Relaxed point defects in YWN3 (C2/c)

Each is one defect in a periodic cell, named by the atoms that it adds and removes. Nearby atoms may have rearranged, and its site needn't be the most stable one. Unless it was free, the lattice is the bulk crystal's, which may come from another functional.

C in place of one N atom (CN35W12Y12, charge +1), loosely relaxed in r2SCAN:
60
Lattice="0 -9.4843 0 -8.7443 0 -5.8033 7.7507 -4.7421 -5.823" pbc="T T T"
N -0.188 -5.659 -10.75
W 1.059 -9.739 -10.232
Y -1.672 -7.486 -10.166
Y -1.529 -13.246 -10.103
N -0.327 -11.004 -9.798
N -3.292 -11.954 -9.623
N -2.972 -5.666 -9.618
C -0.631 -9.986 -8.93
N 1.665 -5.091 -8.456
N -3.878 -9.512 -8.401
N -1.027 -7.134 -7.988
N 4.242 -8.382 -7.908
N 4.561 -11.735 -7.846
N -1.168 -3.764 -7.813
W -0.353 -8.742 -7.431
W -5.768 -3.846 -7.414
W 5.222 -13.31 -7.345
Y -2.588 -11.4 -7.281
Y 2.83 -10.332 -7.286
Y -2.628 -5.663 -7.294
W 0.564 -4.024 -7.221
W -5.046 -8.727 -7.103
Y 2.839 -6.734 -7.141
N 1.302 -11.938 -6.811
N 1.371 -8.48 -6.706
N -4.04 -3.717 -6.739
N -4.278 -7.187 -6.629
N -6.925 -4.912 -6.28
N 3.952 -4.693 -6.174
N -1.569 -9.408 -6.089
N -5.011 -9.718 -5.461
N 6.027 -9.443 -5.536
N 0.639 -4.799 -5.51
N 3.119 -10.504 -4.955
N -2.055 -2.439 -4.95
N 3.394 -7.134 -4.903
N -2.324 -5.781 -4.949
W -1.428 -10.321 -4.455
W 4.058 -5.517 -4.491
Y 1.714 -8.619 -4.364
Y -3.688 -7.576 -4.374
Y -3.672 -3.907 -4.425
Y 1.698 -2.795 -4.413
W 4.834 -10.345 -4.282
W -0.612 -5.575 -4.278
W -6.257 -1.168 -4.326
N -6.011 -3.029 -4.128
N -5.126 -5.787 -3.894
N 0.3 -10.493 -3.821
N 0.038 -7.158 -3.756
N 2.836 -4.632 -3.308
N -2.591 -9.454 -3.184
N -0.562 -4.662 -2.632
N 1.995 -8.387 -1.964
N 2.245 -2.246 -1.941
Y 0.544 -10.279 -1.487
Y 0.532 -6.595 -1.538
W -1.79 -3.826 -1.382
N -1.154 -2.226 -0.918
N -0.811 -8.332 -0.806

C in place of one N atom (CN35W12Y12, charge +3), loosely relaxed in r2SCAN:
60
Lattice="0 -9.4843 0 -8.7443 0 -5.8033 7.7507 -4.7421 -5.823" pbc="T T T"
N -0.194 -5.68 -10.748
Y -1.833 -7.368 -10.286
W 1.143 -9.565 -10.172
Y -1.584 -13.279 -10.118
N -0.341 -11.006 -9.808
N -3.294 -11.94 -9.606
N -3.012 -5.611 -9.609
C -0.534 -10.26 -8.815
N 1.659 -5.057 -8.48
N -3.82 -9.492 -8.392
N -1.072 -7.311 -8.069
N 4.571 -11.746 -7.907
N 4.248 -8.427 -7.901
N -1.172 -3.775 -7.83
W -0.331 -8.776 -7.396
W -5.809 -3.88 -7.364
W 5.216 -13.31 -7.34
Y -2.661 -5.65 -7.282
Y -2.652 -11.429 -7.237
Y 2.904 -10.361 -7.232
Y 2.909 -6.702 -7.173
W 0.559 -3.983 -7.229
W -5.033 -8.702 -7.125
N 1.249 -11.861 -6.843
N 1.375 -8.459 -6.742
N -4.061 -3.777 -6.732
N -4.298 -7.153 -6.64
N -7.01 -4.883 -6.179
N 3.923 -4.631 -6.139
N -1.578 -9.389 -6.04
N -5.016 -9.667 -5.461
N 6.034 -9.427 -5.535
N 0.65 -4.785 -5.539
N -2.31 -5.805 -4.974
N -2.027 -2.454 -4.966
N 3.124 -10.497 -4.936
N 3.417 -7.121 -4.933
W 4.003 -5.489 -4.473
W -1.421 -10.335 -4.431
Y 1.728 -8.609 -4.364
Y -3.654 -7.626 -4.394
Y -3.591 -3.913 -4.414
Y 1.698 -2.793 -4.396
W 4.843 -10.333 -4.27
W -0.595 -5.58 -4.307
W -6.247 -1.116 -4.337
N -5.891 -2.985 -4.123
N -5.175 -5.778 -3.909
N 0.313 -10.488 -3.817
N 0.051 -7.158 -3.782
N 2.765 -4.681 -3.253
N -2.608 -9.511 -3.146
N -0.556 -4.669 -2.661
N 2.012 -8.394 -1.997
N 2.258 -2.266 -1.907
Y 0.551 -6.61 -1.578
Y 0.556 -10.273 -1.499
W -1.777 -3.848 -1.405
N -1.181 -2.222 -0.953
N -0.813 -8.325 -0.816

C in place of one N atom (CN35W12Y12, charge +2, atomic moments summing to 0.6 μB), loosely relaxed in r2SCAN:
60
Lattice="0 -9.4843 0 -8.7443 0 -5.8033 7.7507 -4.7421 -5.823" pbc="T T T"
N -0.187 -5.666 -10.749
W 1.117 -9.608 -10.187
Y -1.763 -7.417 -10.221
Y -1.558 -13.248 -10.115
N -0.354 -11.006 -9.846
N -3.301 -11.945 -9.61
N -2.992 -5.632 -9.616
C -0.541 -10.173 -8.865
N 1.667 -5.069 -8.472
N -3.845 -9.494 -8.396
N -1.053 -7.211 -8.024
N 4.554 -11.749 -7.881
N 4.249 -8.409 -7.903
N -1.166 -3.766 -7.821
W -0.342 -8.769 -7.445
W -5.793 -3.871 -7.378
W 5.213 -13.316 -7.347
Y -2.611 -11.414 -7.261
Y 2.859 -10.348 -7.253
Y -2.636 -5.655 -7.288
Y 2.867 -6.731 -7.161
W 0.564 -4.012 -7.219
W -5.039 -8.703 -7.119
N 1.29 -11.921 -6.807
N 1.373 -8.473 -6.737
N -4.055 -3.751 -6.735
N -4.295 -7.156 -6.643
N -6.985 -4.894 -6.208
N 3.932 -4.665 -6.156
N -1.566 -9.408 -6.082
N -5.01 -9.662 -5.452
N 6.028 -9.433 -5.529
N 0.641 -4.808 -5.521
N -2.322 -5.799 -4.957
N -2.039 -2.444 -4.967
N 3.117 -10.498 -4.942
N 3.405 -7.13 -4.919
W -1.421 -10.324 -4.454
W 4.028 -5.504 -4.481
Y 1.713 -8.614 -4.375
Y -3.682 -7.604 -4.384
Y -3.615 -3.905 -4.418
Y 1.702 -2.8 -4.402
W 4.834 -10.336 -4.272
W -0.607 -5.588 -4.287
W -6.245 -1.124 -4.334
N -5.924 -2.993 -4.128
N -5.157 -5.765 -3.89
N 0.306 -10.494 -3.823
N 0.037 -7.168 -3.76
N 2.801 -4.663 -3.27
N -2.599 -9.483 -3.174
N -0.561 -4.67 -2.644
N 2.001 -8.39 -1.985
N 2.251 -2.262 -1.913
Y 0.539 -6.608 -1.551
Y 0.547 -10.278 -1.498
W -1.781 -3.838 -1.389
N -1.165 -2.225 -0.931
N -0.818 -8.33 -0.815

C in place of one N atom (CN95W32Y32, charge -1), relaxed in r2SCAN:
160
Lattice="8.7443 -9.4843 5.8033 -8.7443 -9.4843 -5.8033 13.249 0 -5.8296" pbc="T T T"
N 5.383 -10.533 -10.746
Y 3.964 -8.621 -10.183
N 2.518 -10.514 -9.618
N -0.423 -9.47 -9.048
N 7.207 -9.503 -8.408
N 9.749 -13.183 -7.85
N 4.493 -11.769 -7.828
N 4.277 -8.458 -7.84
N 9.982 -7.025 -7.823
N 9.747 -3.699 -7.838
W 5.149 -13.364 -7.37
W -0.33 -8.604 -7.373
W 10.649 -8.616 -7.381
Y 8.32 -15.069 -7.274
Y 8.317 -11.435 -7.279
Y 2.818 -10.305 -7.278
Y 2.922 -6.63 -7.288
Y 8.249 -5.569 -7.306
W 5.992 -8.653 -7.167
N 6.874 -13.187 -6.713
N 1.144 -11.763 -6.714
N 1.395 -8.408 -6.729
N 6.643 -7.068 -6.683
N 6.9 -3.696 -6.681
N 9.439 -9.494 -6.154
N 3.934 -14.23 -6.141
N -1.539 -9.479 -6.139
N 3.904 -4.712 -6.077
N 11.536 -14.22 -5.512
N -4.927 -9.493 -5.491
N 6.071 -9.513 -5.489
N 11.565 -4.737 -5.497
N 14.404 -16.726 -4.989
N 14.139 -10.516 -4.952
N 8.618 -15.273 -4.935
N -2.124 -11.933 -4.918
N 8.861 -11.946 -4.935
N 3.125 -10.519 -4.933
N 3.388 -7.203 -4.928
N 14.368 -7.2 -4.932
N 8.625 -5.79 -4.932
N 8.887 -2.452 -4.914
W 4.016 -15.087 -4.462
W 15.031 -15.122 -4.48
W 9.526 -10.352 -4.477
W -1.464 -10.336 -4.462
W 15.023 -5.605 -4.47
W 9.537 -0.852 -4.474
Y 7.182 -17.023 -4.369
Y 7.187 -13.385 -4.365
Y 1.695 -12.275 -4.363
Y 12.734 -12.313 -4.368
Y 12.684 -8.654 -4.38
Y 1.695 -8.621 -4.381
Y -3.816 -7.534 -4.353
Y 7.188 -7.543 -4.364
W 4.023 -5.602 -4.439
Y 7.198 -3.9 -4.376
Y 12.682 -2.794 -4.375
W 10.343 -15.091 -4.268
W -6.141 -10.354 -4.258
W 4.847 -10.355 -4.262
W -0.654 -5.603 -4.253
W 10.345 -5.609 -4.276
N 11.008 -16.686 -3.828
N 5.741 -15.267 -3.805
N -5.488 -11.951 -3.802
N 5.494 -11.954 -3.801
N 0.26 -10.516 -3.805
N 11.249 -10.535 -3.829
N 0.008 -7.198 -3.796
N 11.007 -7.204 -3.817
N 5.76 -5.776 -3.797
N 5.513 -2.455 -3.799
C 13.799 -14.349 -3.156
N 2.801 -14.228 -3.23
N -2.679 -9.472 -3.233
N 8.313 -9.485 -3.242
N 2.795 -4.754 -3.204
N 13.806 -4.74 -3.243
N -0.561 -14.234 -2.586
N 10.404 -14.24 -2.586
N 4.941 -9.489 -2.587
N 15.939 -9.476 -2.601
N -0.567 -4.75 -2.573
N 10.437 -4.749 -2.596
N 13.247 -11.758 -2.08
N 7.734 -16.503 -2.03
N 7.484 -13.183 -2.02
N 2.24 -11.764 -2.024
N 2.005 -8.434 -2.025
N 12.998 -8.444 -2.037
N 7.749 -7.029 -2.016
N 18.74 -7.029 -2.042
N 7.506 -3.693 -2.018
N 2.247 -2.284 -2.013
W 8.404 -8.628 -1.567
W 19.398 -8.625 -1.584
Y 0.577 -16.173 -1.461
Y 6.051 -15.068 -1.46
W 2.878 -13.365 -1.548
W 13.89 -13.35 -1.531
Y 6.045 -11.436 -1.453
Y 17.044 -11.438 -1.464
Y 11.577 -10.356 -1.486
Y 0.565 -10.322 -1.459
Y 0.565 -6.684 -1.451
Y 11.56 -6.694 -1.472
Y 6.071 -5.578 -1.465
W 2.9 -3.878 -1.543
Y 6.07 -1.938 -1.46
W 3.725 -18.113 -1.362
W -1.775 -13.361 -1.354
W 9.209 -13.369 -1.355
W 3.728 -8.614 -1.363
W 14.72 -8.62 -1.372
W 9.23 -3.875 -1.365
W -1.784 -3.882 -1.347
N 4.377 -16.517 -0.906
N 4.608 -13.191 -0.888
N -1.115 -11.765 -0.909
N 9.879 -11.775 -0.907
N 10.129 -8.452 -0.91
N -0.873 -8.433 -0.89
N 4.386 -7.017 -0.905
N 15.374 -7.023 -0.916
N 4.63 -3.696 -0.895
N -1.12 -2.286 -0.892
N 18.185 -9.486 -0.352
N 1.66 -14.206 -0.321
N 7.19 -9.495 -0.335
N 1.683 -4.74 -0.312
N 9.298 -14.214 0.329
N 3.818 -9.466 0.315
N 14.812 -9.478 0.306
N 9.314 -4.734 0.313
N 6.372 -15.271 0.879
N 6.613 -11.947 0.887
N 11.879 -10.533 0.873
N 12.109 -7.2 0.878
N 6.378 -5.784 0.881
W 7.277 -10.354 1.341
Y 10.454 -12.296 1.439
Y 10.437 -8.656 1.43
Y 4.94 -7.537 1.443
Y 4.945 -3.9 1.446
Y 4.925 -13.393 1.454
W 2.608 -10.333 1.549
W 13.601 -10.347 1.537
W 8.103 -5.607 1.542
N 3.526 -15.273 2.009
N 3.272 -11.922 2.006
N 9.001 -10.539 2
N 8.761 -7.205 1.991
N 3.501 -5.784 2.013
N 6.064 -9.48 2.567
N 13.689 -9.487 3.214
N 10.749 -8.455 3.769
Y 9.305 -10.331 4.346
N 7.873 -8.444 4.902

C in place of one N atom (CN95W32Y32, atomic moments summing to 0.6 μB), relaxed in r2SCAN:
160
Lattice="8.7443 -9.4843 5.8033 -8.7443 -9.4843 -5.8033 13.249 0 -5.8296" pbc="T T T"
N 5.376 -10.531 -10.743
Y 3.941 -8.649 -10.171
N 2.509 -10.521 -9.613
N -0.436 -9.483 -9.042
N 7.183 -9.494 -8.402
N 9.745 -13.184 -7.845
N 4.496 -11.77 -7.834
N 4.243 -8.444 -7.829
N 9.986 -7.028 -7.827
N 9.741 -3.701 -7.839
W 5.152 -13.365 -7.376
W -0.352 -8.625 -7.365
W 10.646 -8.622 -7.375
Y 8.313 -15.071 -7.276
Y 8.311 -11.429 -7.276
Y 2.815 -10.332 -7.267
Y 2.792 -6.698 -7.274
Y 8.269 -5.582 -7.307
W 5.969 -8.635 -7.169
N 6.876 -13.188 -6.713
N 1.131 -11.77 -6.712
N 1.374 -8.448 -6.703
N 6.629 -7.048 -6.697
N 6.876 -3.682 -6.682
N 3.938 -14.231 -6.15
N -1.567 -9.485 -6.133
N 9.433 -9.49 -6.146
N 3.907 -4.717 -6.111
N 11.55 -14.219 -5.511
N -4.934 -9.485 -5.485
N 6.06 -9.496 -5.494
N 11.561 -4.74 -5.505
N 14.39 -16.719 -4.944
N 8.626 -15.273 -4.932
N -2.13 -11.944 -4.917
N 8.868 -11.945 -4.93
N 3.122 -10.529 -4.926
N 14.124 -10.517 -4.947
N 3.369 -7.198 -4.924
N 14.367 -7.2 -4.937
N 8.62 -5.787 -4.943
N 8.878 -2.457 -4.924
W 4.029 -15.089 -4.473
W 15.089 -15.126 -4.531
W -1.475 -10.348 -4.457
W 9.521 -10.347 -4.469
W 15.022 -5.606 -4.475
W 9.527 -0.859 -4.469
Y 7.184 -17.028 -4.371
Y 7.187 -13.384 -4.37
Y 1.684 -12.284 -4.366
Y 12.692 -12.275 -4.379
Y 1.685 -8.648 -4.359
Y 12.683 -8.64 -4.378
Y -3.773 -7.547 -4.365
Y 7.189 -7.545 -4.369
W 4.017 -5.607 -4.444
Y 7.201 -3.904 -4.357
Y 12.682 -2.802 -4.377
W 10.349 -15.086 -4.275
W 4.846 -10.353 -4.263
W -6.149 -10.347 -4.252
W -0.641 -5.602 -4.261
W 10.342 -5.607 -4.281
N 11.012 -16.681 -3.812
N 5.753 -15.269 -3.809
N -5.493 -11.943 -3.795
N 5.502 -11.949 -3.804
N 0.25 -10.526 -3.801
N 11.245 -10.523 -3.814
N 0.01 -7.2 -3.8
N 10.998 -7.202 -3.819
N 5.745 -5.784 -3.801
N 5.507 -2.462 -3.809
N 2.815 -14.219 -3.25
C 13.869 -14.275 -3.228
N -2.683 -9.483 -3.223
N 8.306 -9.483 -3.238
N 2.8 -4.751 -3.219
N 13.805 -4.742 -3.247
N -0.57 -14.231 -2.593
N 10.43 -14.236 -2.594
N 4.937 -9.49 -2.588
N 15.936 -9.49 -2.605
N -0.566 -4.745 -2.582
N 10.427 -4.746 -2.604
N 7.742 -16.513 -2.024
N 7.499 -13.184 -2.026
N 2.245 -11.764 -2.027
N 13.257 -11.746 -2.049
N 2 -8.442 -2.02
N 12.997 -8.439 -2.036
N 7.744 -7.025 -2.023
N 18.739 -7.029 -2.035
N 7.493 -3.701 -2.018
N 2.244 -2.284 -2.014
W 2.904 -13.362 -1.572
W 8.399 -8.621 -1.564
W 19.392 -8.625 -1.575
Y 0.543 -16.172 -1.475
Y 6.06 -15.067 -1.466
W 13.88 -13.337 -1.5
Y 6.062 -11.429 -1.459
Y 17.056 -11.428 -1.471
Y 0.561 -10.327 -1.457
Y 11.565 -10.329 -1.474
Y 0.56 -6.686 -1.452
Y 11.557 -6.686 -1.474
Y 6.06 -5.588 -1.458
W 2.895 -3.879 -1.547
Y 6.055 -1.946 -1.458
W 3.722 -18.109 -1.358
W -1.779 -13.362 -1.358
W 9.222 -13.363 -1.365
W 3.722 -8.627 -1.357
W 14.719 -8.626 -1.375
W -1.783 -3.881 -1.351
W 9.22 -3.882 -1.367
N 4.385 -16.516 -0.906
N 4.626 -13.185 -0.897
N -1.124 -11.765 -0.904
N 9.879 -11.767 -0.91
N -0.876 -8.439 -0.889
N 10.124 -8.443 -0.905
N 4.377 -7.03 -0.899
N 15.378 -7.032 -0.915
N 4.621 -3.703 -0.894
N -1.125 -2.285 -0.894
N 1.685 -14.241 -0.37
N 7.186 -9.484 -0.33
N 18.179 -9.487 -0.343
N 1.681 -4.742 -0.319
N 9.316 -14.22 0.313
N 3.81 -9.486 0.32
N 14.806 -9.484 0.304
N 9.307 -4.741 0.308
N 6.388 -15.265 0.871
N 6.627 -11.941 0.884
N 11.872 -10.529 0.876
N 12.116 -7.201 0.874
N 6.365 -5.787 0.881
W 7.277 -10.344 1.345
Y 4.947 -13.383 1.447
Y 10.435 -12.282 1.439
Y 10.436 -8.642 1.438
Y 4.93 -7.544 1.449
Y 4.932 -3.901 1.45
W 2.595 -10.352 1.55
W 13.595 -10.35 1.536
W 8.09 -5.605 1.534
N 3.559 -15.283 1.987
N 3.244 -11.954 2.005
N 9.001 -10.525 2.006
N 8.748 -7.201 1.995
N 3.497 -5.786 2.015
N 6.059 -9.484 2.577
N 13.68 -9.491 3.214
N 10.741 -8.439 3.785
Y 9.304 -10.327 4.351
N 7.866 -8.443 4.919

V in place of one W atom (N36VW11Y12, charge +1), loosely relaxed in r2SCAN:
60
Lattice="0 -9.4843 0 -8.7443 0 -5.8033 7.7507 -4.7421 -5.823" pbc="T T T"
N -0.201 -5.724 -10.749
V 0.994 -9.653 -10.224
Y -1.641 -7.552 -10.166
Y -1.689 -3.986 -10.12
N -3.265 -11.951 -9.624
N -3.049 -5.743 -9.581
N -0.478 -9.388 -9.11
N 1.671 -5.03 -8.453
N -3.834 -9.493 -8.409
N 4.222 -8.387 -7.864
N -1.204 -3.701 -7.887
N 4.478 -11.765 -7.825
N -1.055 -7.002 -7.832
W 5.183 -13.323 -7.351
W -0.383 -8.603 -7.406
Y -2.7 -11.448 -7.276
W -5.903 -3.865 -7.337
Y 2.817 -10.315 -7.209
Y 2.814 -6.707 -7.172
Y -2.742 -5.622 -7.228
W 0.523 -3.977 -7.249
W -5.059 -8.709 -7.141
N 1.252 -11.903 -6.776
N 1.351 -8.449 -6.717
N -4.144 -3.732 -6.722
N -4.358 -7.147 -6.646
N -1.587 -9.486 -6.169
N -7.169 -4.758 -6.16
N 3.953 -4.69 -6.11
N 0.544 -4.79 -5.553
N -5.008 -9.678 -5.505
N 5.994 -9.472 -5.542
N -2.121 -2.45 -4.957
N 3.09 -10.524 -4.903
N 3.326 -7.153 -4.917
N -2.398 -5.821 -4.925
W -1.487 -10.331 -4.488
Y 1.661 -8.639 -4.363
W 3.971 -5.556 -4.442
Y -3.745 -3.903 -4.367
Y 1.638 -2.821 -4.383
W 4.822 -10.352 -4.276
Y -3.892 -7.61 -4.349
W -0.678 -5.595 -4.303
W -6.235 -1.126 -4.329
N -6.126 -6.586 -4.123
N -5.873 -2.915 -4.12
N 0.234 -10.509 -3.829
N 0.009 -7.166 -3.775
N -5.14 -5.657 -3.775
N -2.652 -9.467 -3.198
N 2.731 -4.733 -3.21
N -0.612 -4.667 -2.663
N 1.972 -8.418 -2.002
N 2.208 -2.257 -2.003
Y 0.549 -6.6 -1.594
Y 0.52 -0.819 -1.49
W -1.805 -3.835 -1.375
N -1.17 -2.24 -0.884
N -0.841 -8.322 -0.817

V in place of one W atom (N36VW11Y12, charge +3), loosely relaxed in r2SCAN:
60
Lattice="0 -9.4843 0 -8.7443 0 -5.8033 7.7507 -4.7421 -5.823" pbc="T T T"
N -0.205 -5.755 -10.741
V 0.953 -9.35 -10.213
Y -1.776 -7.526 -10.175
Y -1.695 -3.974 -10.11
N 1.477 -11.213 -9.976
N -3.263 -11.934 -9.584
N -3.07 -5.717 -9.568
N -0.485 -9.338 -9.144
N 1.657 -5.01 -8.474
N -3.837 -9.443 -8.423
N 4.459 -11.829 -7.924
N 4.215 -8.455 -7.885
N -1.222 -3.699 -7.874
N -1.024 -6.991 -7.786
W -0.389 -8.594 -7.371
W 5.168 -13.36 -7.338
Y -2.729 -11.44 -7.272
W 0.506 -3.977 -7.252
W -5.898 -3.86 -7.343
Y 2.821 -6.729 -7.201
Y -2.754 -5.613 -7.231
Y 2.875 -10.364 -7.14
W -5.07 -8.691 -7.134
N 1.244 -11.891 -6.823
N 1.354 -8.481 -6.736
N -4.163 -3.747 -6.688
N -4.378 -7.133 -6.61
N -1.61 -9.43 -6.109
N -7.185 -4.706 -6.095
N 3.918 -4.681 -6.101
N 5.99 -9.506 -5.57
N 0.569 -4.79 -5.558
N -4.99 -9.677 -5.501
N -2.05 -2.486 -4.984
N 3.102 -10.537 -4.912
N 3.346 -7.171 -4.934
N -2.397 -5.799 -4.926
W -1.44 -10.368 -4.472
Y -3.623 -7.742 -4.415
W 3.951 -5.563 -4.443
Y -3.658 -3.864 -4.373
Y 1.647 -2.841 -4.401
W 4.83 -10.346 -4.268
Y 1.671 -8.631 -4.345
W -0.663 -5.587 -4.314
W -6.236 -1.1 -4.33
N -5.797 -2.888 -4.056
N -5.229 -5.835 -3.94
N 0.277 -10.521 -3.827
N -0.012 -7.17 -3.777
N -2.601 -9.563 -3.155
N 2.718 -4.746 -3.197
N -0.586 -4.662 -2.674
N 1.955 -8.41 -1.98
N 2.236 -2.25 -1.981
Y 0.498 -6.616 -1.587
Y 0.505 -0.825 -1.482
W -1.803 -3.856 -1.391
N -1.206 -2.253 -0.874
N -0.866 -8.333 -0.805

V in place of one W atom (N36VW11Y12, atomic moments summing to 0.7 μB), loosely relaxed in r2SCAN:
60
Lattice="0 -9.4843 0 -8.7443 0 -5.8033 7.7507 -4.7421 -5.823" pbc="T T T"
N 0.137 -11.883 -10.679
N -0.115 -5.76 -10.74
V 0.813 -10.299 -10.279
Y -1.591 -13.412 -10.163
Y -1.517 -7.564 -10.183
N -3.242 -11.948 -9.619
N -2.991 -5.799 -9.606
N -0.361 -9.48 -9.085
N -3.814 -9.502 -8.389
N 1.693 -4.731 -8.396
N 4.469 -11.767 -7.841
N 4.242 -8.459 -7.847
N -1.004 -7.052 -7.845
N -1.251 -3.711 -7.835
W 5.158 -13.349 -7.376
W -0.327 -8.645 -7.398
Y -2.692 -11.444 -7.265
Y 2.783 -10.323 -7.271
Y 2.825 -6.687 -7.27
Y -2.675 -5.601 -7.267
W -5.851 -3.899 -7.341
W -5.02 -8.628 -7.156
W 0.471 -3.879 -7.161
N 1.118 -11.771 -6.689
N 1.384 -8.438 -6.703
N -4.357 -7.036 -6.705
N -4.116 -3.709 -6.697
N -1.545 -9.517 -6.168
N -7.034 -4.765 -6.105
N 3.952 -4.749 -6.143
N -4.929 -9.464 -5.465
N 6.062 -9.478 -5.495
N 0.561 -4.744 -5.488
N 3.122 -10.528 -4.927
N 3.377 -7.205 -4.925
N -2.382 -5.791 -4.916
N -2.142 -2.459 -4.905
W -1.467 -10.348 -4.473
W 4.028 -5.609 -4.461
Y 1.688 -8.637 -4.363
Y -3.808 -7.543 -4.364
Y -3.821 -3.906 -4.369
W 4.845 -10.349 -4.267
W -0.658 -5.6 -4.255
Y 1.69 -2.806 -4.345
W -6.144 -0.856 -4.242
N 0.251 -10.525 -3.797
N 0.009 -7.19 -3.796
N -5.311 -5.796 -3.819
N -5.482 -2.446 -3.785
N -2.661 -9.459 -3.237
N 2.81 -4.76 -3.223
N -0.563 -4.74 -2.578
N 2 -8.435 -2.01
N 2.223 -2.303 -1.999
Y 0.602 -6.643 -1.451
Y 0.556 -0.839 -1.461
W -1.786 -3.88 -1.351
N -0.874 -8.399 -0.875
N -1.132 -2.281 -0.898

V in place of one W atom (N36VW11Y12, charge +2, atomic moments summing to 0.7 μB), loosely relaxed in r2SCAN:
60
Lattice="0 -9.4843 0 -8.7443 0 -5.8033 7.7507 -4.7421 -5.823" pbc="T T T"
N -0.209 -5.727 -10.741
V 0.967 -9.504 -10.221
Y -1.709 -7.538 -10.174
Y -1.695 -3.976 -10.116
N -3.267 -11.938 -9.604
N -3.055 -5.732 -9.568
N -0.48 -9.389 -9.146
N 1.667 -5.029 -8.46
N -3.826 -9.465 -8.414
N 4.477 -11.78 -7.852
N 4.223 -8.395 -7.874
N -1.207 -3.697 -7.884
N -1.037 -7.015 -7.823
W -0.376 -8.611 -7.399
W 5.184 -13.331 -7.349
Y -2.71 -11.448 -7.278
W 0.52 -3.974 -7.251
W -5.89 -3.862 -7.342
Y 2.852 -10.322 -7.178
Y 2.826 -6.703 -7.174
Y -2.737 -5.625 -7.22
W -5.06 -8.698 -7.137
N 1.26 -11.896 -6.801
N 1.355 -8.455 -6.727
N -4.142 -3.743 -6.711
N -4.366 -7.137 -6.625
N -1.576 -9.477 -6.163
N -7.164 -4.745 -6.129
N 3.951 -4.689 -6.108
N 5.984 -9.479 -5.557
N 0.55 -4.785 -5.556
N -5.013 -9.676 -5.504
N -2.094 -2.455 -4.96
N 3.091 -10.522 -4.898
N 3.333 -7.153 -4.918
N -2.397 -5.814 -4.917
W -1.471 -10.336 -4.483
Y 1.663 -8.632 -4.353
W 3.968 -5.553 -4.44
Y -3.709 -3.887 -4.366
Y 1.634 -2.823 -4.391
W 4.823 -10.344 -4.27
Y -3.841 -7.636 -4.349
W -0.671 -5.589 -4.302
W -6.243 -1.116 -4.332
N -6.103 -6.541 -4.14
N -5.861 -2.913 -4.124
N 0.245 -10.508 -3.821
N 0.004 -7.164 -3.774
N -5.174 -5.657 -3.794
N -2.642 -9.482 -3.194
N 2.73 -4.722 -3.21
N -0.594 -4.658 -2.665
N 1.971 -8.41 -1.996
N 2.224 -2.252 -1.979
Y 0.528 -6.605 -1.594
Y 0.519 -0.815 -1.484
W -1.802 -3.835 -1.384
N -1.177 -2.241 -0.875
N -0.844 -8.324 -0.815
